Relaxed structures: R-3m CdCN2(01-12) on Pnnm FeP2(010)

4 cells of CdCN2(01-12) on 6 of FeP2(010), with [01-1-1] along [001]; the film is strained by +4.4% and +2.8% in the plane and −3.2% along its normal. The learned potential PET-MAD placed the film on the substrate, for up to three pairs of terminations. DFT then relaxed up to 6 Å on each side of the interface, with the rest of the substrate held and the rest of the film rigid, and the same atoms of each slab alone.

The interface (28 C, 28 Cd, 48 Fe, 56 N and 96 P atoms), relaxed in r2SCAN+rVV10:
256
Lattice="5.4215 0 0 0 14.7548 0 0 0 53.76" pbc="T T F"
P 0.001 4.105 6.957
P 2.712 4.105 6.957
P 0.001 9.023 6.957
P 2.712 9.023 6.957
P 0.001 13.942 6.957
P 2.712 13.942 6.957
Fe 1.354 2.541 7.791
Fe 4.065 2.541 7.791
Fe 1.354 7.459 7.791
Fe 4.065 7.459 7.791
Fe 1.354 12.377 7.791
Fe 4.065 12.377 7.791
P 0.001 0.899 8.403
P 2.711 0.899 8.403
P 0.001 5.817 8.403
P 2.711 5.817 8.403
P 0.001 10.736 8.403
P 2.711 10.736 8.403
P 1.355 3.309 9.774
P 4.066 3.309 9.774
P 1.355 8.227 9.774
P 4.066 8.227 9.774
P 1.355 13.146 9.774
P 4.066 13.146 9.774
Fe 0.001 0.005 10.49
Fe 2.711 0.005 10.49
Fe 0.001 4.923 10.49
Fe 2.711 4.923 10.49
Fe 0.001 9.842 10.49
Fe 2.711 9.842 10.49
P 1.356 1.607 11.219
P 4.067 1.607 11.219
P 1.356 6.525 11.219
P 4.067 6.525 11.219
P 1.356 11.443 11.219
P 4.067 11.443 11.219
P 0 4.078 12.545
P 2.711 4.078 12.545
P 0 8.996 12.545
P 2.711 8.996 12.545
P 0 13.915 12.545
P 2.711 13.915 12.545
Fe 1.355 2.459 13.28
Fe 4.066 2.459 13.28
Fe 1.355 7.377 13.28
Fe 4.066 7.377 13.28
Fe 1.355 12.296 13.28
Fe 4.066 12.296 13.28
P 0 0.84 14.014
P 2.711 0.84 14.014
P 0 5.758 14.014
P 2.711 5.758 14.014
P 0 10.677 14.014
P 2.711 10.677 14.014
P 1.355 3.299 15.356
P 4.066 3.299 15.356
P 1.355 8.217 15.356
P 4.066 8.217 15.356
P 1.355 13.136 15.356
P 4.066 13.136 15.356
Fe 0 0 16.09
Fe 2.711 0 16.09
Fe 0 4.918 16.09
Fe 2.711 4.918 16.09
Fe 0 9.836 16.09
Fe 2.711 9.836 16.09
P 1.355 1.619 16.825
P 4.066 1.619 16.825
P 1.355 6.537 16.825
P 4.066 6.537 16.825
P 1.355 11.456 16.825
P 4.066 11.456 16.825
P 0 4.078 18.166
P 2.711 4.078 18.166
P 0 8.996 18.166
P 2.711 8.996 18.166
P 0 13.915 18.166
P 2.711 13.915 18.166
Fe 1.355 2.459 18.901
Fe 4.066 2.459 18.901
Fe 1.355 7.377 18.901
Fe 4.066 7.377 18.901
Fe 1.355 12.296 18.901
Fe 4.066 12.296 18.901
P 0 0.84 19.636
P 2.711 0.84 19.636
P 0 5.758 19.636
P 2.711 5.758 19.636
P 0 10.677 19.636
P 2.711 10.677 19.636
P 1.355 3.299 20.977
P 4.066 3.299 20.977
P 1.355 8.217 20.977
P 4.066 8.217 20.977
P 1.355 13.136 20.977
P 4.066 13.136 20.977
Fe 0 0 21.712
Fe 2.711 0 21.712
Fe 0 4.918 21.712
Fe 2.711 4.918 21.712
Fe 0 9.836 21.712
Fe 2.711 9.836 21.712
P 1.355 1.619 22.446
P 4.066 1.619 22.446
P 1.355 6.537 22.446
P 4.066 6.537 22.446
P 1.355 11.456 22.446
P 4.066 11.456 22.446
P 2.713 4.07 23.792
P 5.403 4.073 23.783
P 0.006 8.994 23.789
P 2.703 8.976 23.774
P 2.707 13.891 23.76
P 5.42 13.894 23.763
Fe 4.06 2.446 24.536
Fe 1.341 2.462 24.543
Fe 4.071 7.397 24.517
Fe 1.35 12.292 24.496
Fe 4.067 12.283 24.51
Fe 1.349 7.365 24.555
P 2.698 0.84 25.209
P 5.408 0.834 25.221
P 2.708 10.675 25.216
P 2.715 5.772 25.255
P 5.385 5.762 25.254
P 0.016 10.682 25.263
P 1.364 13.122 26.54
P 4.058 13.14 26.543
P 4.046 3.31 26.641
P 1.302 3.385 26.605
P 1.342 8.272 26.645
P 4.087 8.286 26.569
Fe 2.688 0.022 27.197
Fe 5.414 0.008 27.235
Fe 2.723 9.912 27.219
Fe 2.728 4.986 27.278
Fe 5.313 4.976 27.315
Fe 0.065 9.939 27.339
P 1.315 1.592 27.868
P 4.009 1.534 28.001
P 1.287 6.471 27.968
P 4.02 6.647 28.036
P 4.067 11.496 27.994
P 1.439 11.571 28.078
N 1.112 2.08 29.489
N 0.372 9.55 29.495
N 1.161 6.786 29.643
Cd 4.626 4.449 29.938
N 0.396 13.956 30.021
C 1.432 9.611 30.119
C 1.997 2.575 30.214
Cd 4.222 8.19 30.207
Cd 4.263 12.229 30.335
C 2.078 6.428 30.398
C 1.55 13.958 30.412
Cd 4.384 0.931 30.453
N 2.51 9.666 30.715
N 2.73 13.969 30.793
N 2.844 3.039 30.916
N 3.015 6.103 31.075
N 5.126 4.257 32.223
N 4.563 11.945 32.548
N 4.614 8.332 32.597
N 4.619 0.954 32.69
C 0.712 4.458 32.873
Cd 2.989 10.166 32.945
C 0.298 11.968 32.992
C 0.368 0.949 33.096
Cd 3.329 2.945 33.095
C 0.328 8.339 33.058
Cd 3.026 13.899 33.074
Cd 3.033 6.628 33.175
N 1.441 12.001 33.441
N 1.522 0.954 33.501
N 1.747 4.653 33.532
N 1.476 8.356 33.516
N 3.381 2.741 35.333
N 3.381 6.43 35.333
N 3.381 10.119 35.333
N 3.381 13.808 35.333
Cd 1.804 0.999 35.788
C 4.522 2.835 35.786
Cd 1.804 4.688 35.788
C 4.522 6.524 35.786
Cd 1.804 8.376 35.788
C 4.522 10.212 35.786
Cd 1.804 12.065 35.788
C 4.522 13.901 35.786
N 0.243 2.924 36.239
N 0.243 6.613 36.239
N 0.243 10.302 36.239
N 0.243 13.991 36.239
N 2.164 0.897 38.064
N 2.164 4.586 38.064
N 2.164 8.274 38.064
N 2.164 11.963 38.064
C 3.305 0.991 38.517
Cd 0.587 2.843 38.519
C 3.305 4.679 38.517
Cd 0.587 6.532 38.519
C 3.305 8.368 38.517
Cd 0.587 10.22 38.519
C 3.305 12.057 38.517
Cd 0.587 13.909 38.519
N 4.448 1.08 38.97
N 4.448 4.769 38.97
N 4.448 8.457 38.97
N 4.448 12.146 38.97
N 0.947 2.741 40.795
N 0.947 6.43 40.795
N 0.947 10.119 40.795
N 0.947 13.808 40.795
Cd 4.792 0.999 41.25
C 2.088 2.835 41.248
Cd 4.792 4.688 41.25
C 2.088 6.524 41.248
Cd 4.792 8.376 41.25
C 2.088 10.212 41.248
Cd 4.792 12.065 41.25
C 2.088 13.901 41.248
N 3.231 2.924 41.701
N 3.231 6.613 41.701
N 3.231 10.302 41.701
N 3.231 13.991 41.701
N 5.023 1.029 43.572
N 5.023 4.718 43.572
N 5.023 8.407 43.572
N 5.023 12.095 43.572
C 0.785 1.035 43.91
C 0.785 4.723 43.91
C 0.785 8.412 43.91
C 0.785 12.101 43.91
Cd 3.495 2.877 44.001
Cd 3.495 6.566 44.001
Cd 3.495 10.254 44.001
Cd 3.495 13.943 44.001
N 1.965 1.039 44.246
N 1.965 4.728 44.246
N 1.965 8.416 44.246
N 1.965 12.105 44.246
N 3.612 2.881 46.398
N 3.612 6.57 46.398
N 3.612 10.259 46.398
N 3.612 13.947 46.398
Cd 2.045 1.038 46.575
Cd 2.045 4.726 46.575
Cd 2.045 8.415 46.575
Cd 2.045 12.104 46.575
C 4.834 2.881 46.653
C 4.834 6.569 46.653
C 4.834 10.258 46.653
C 4.834 13.947 46.653
N 0.611 2.879 46.875
N 0.611 6.568 46.875
N 0.611 10.257 46.875
N 0.611 13.945 46.875

The strained slab of R-3m CdCN2(01-12) alone (28 C, 28 Cd and 56 N atoms), relaxed in r2SCAN+rVV10:
112
Lattice="5.4215 0 0 0 14.7548 0 0 0 30.24" pbc="T T F"
N 0.501 2.847 6.761
N 0.501 6.535 6.761
N 0.501 10.224 6.761
N 0.501 13.913 6.761
C 1.699 2.848 6.995
C 1.699 6.536 6.995
C 1.699 10.225 6.995
C 1.699 13.914 6.995
Cd 4.495 1.004 7.078
Cd 4.495 4.692 7.078
Cd 4.495 8.381 7.078
Cd 4.495 12.07 7.078
N 2.919 2.849 7.261
N 2.92 6.537 7.261
N 2.919 10.226 7.261
N 2.92 13.915 7.261
N 4.582 1.002 9.377
N 4.582 4.691 9.377
N 4.582 8.379 9.377
N 4.582 12.068 9.377
Cd 3.051 2.853 9.648
Cd 3.051 6.542 9.648
Cd 3.051 10.231 9.648
Cd 3.051 13.919 9.648
C 0.34 1.006 9.72
C 0.34 4.695 9.72
C 0.34 8.384 9.72
C 0.34 12.072 9.72
N 1.524 1.012 10.061
N 1.524 4.701 10.061
N 1.524 8.39 10.061
N 1.524 12.079 10.061
N 3.307 2.803 11.934
N 3.307 6.492 11.934
N 3.307 10.181 11.934
N 3.307 13.869 11.934
Cd 1.729 1.06 12.389
C 4.447 2.897 12.387
Cd 1.729 4.749 12.389
C 4.447 6.585 12.387
Cd 1.729 8.438 12.389
C 4.447 10.274 12.387
Cd 1.729 12.127 12.389
C 4.447 13.963 12.387
N 0.168 2.986 12.84
N 0.168 6.675 12.84
N 0.168 10.364 12.84
N 0.168 14.052 12.84
N 2.09 0.959 14.665
N 2.09 4.647 14.665
N 2.09 8.336 14.665
N 2.09 12.025 14.665
C 3.231 1.052 15.118
Cd 0.512 2.905 15.12
C 3.231 4.741 15.118
Cd 0.512 6.593 15.12
C 3.231 8.43 15.118
Cd 0.512 10.282 15.12
C 3.231 12.118 15.118
Cd 0.512 13.971 15.12
N 4.373 1.142 15.571
N 4.373 4.83 15.571
N 4.373 8.519 15.571
N 4.373 12.208 15.571
N 0.873 2.803 17.396
N 0.873 6.492 17.396
N 0.873 10.181 17.396
N 0.873 13.869 17.396
C 2.013 2.897 17.849
C 2.013 6.585 17.849
C 2.013 10.274 17.849
C 2.013 13.963 17.849
Cd 4.717 1.06 17.851
Cd 4.717 4.749 17.851
Cd 4.717 8.438 17.851
Cd 4.717 12.127 17.851
N 3.156 2.986 18.302
N 3.156 6.675 18.302
N 3.156 10.364 18.302
N 3.156 14.052 18.302
N 4.948 1.091 20.173
N 4.948 4.78 20.173
N 4.948 8.469 20.173
N 4.948 12.157 20.173
C 0.71 1.096 20.511
C 0.71 4.785 20.511
C 0.71 8.474 20.511
C 0.71 12.162 20.511
Cd 3.42 2.939 20.602
Cd 3.42 6.627 20.602
Cd 3.42 10.316 20.602
Cd 3.42 14.005 20.602
N 1.89 1.101 20.847
N 1.89 4.789 20.847
N 1.89 8.478 20.847
N 1.89 12.167 20.847
N 3.537 2.943 22.999
N 3.537 6.632 22.999
N 3.537 10.32 22.999
N 3.537 14.009 22.999
Cd 1.97 1.099 23.176
Cd 1.97 4.788 23.176
Cd 1.97 8.477 23.176
Cd 1.97 12.165 23.176
C 4.759 2.942 23.254
C 4.759 6.631 23.254
C 4.759 10.32 23.254
C 4.759 14.008 23.254
N 0.536 2.941 23.476
N 0.536 6.63 23.476
N 0.536 10.318 23.476
N 0.536 14.007 23.476
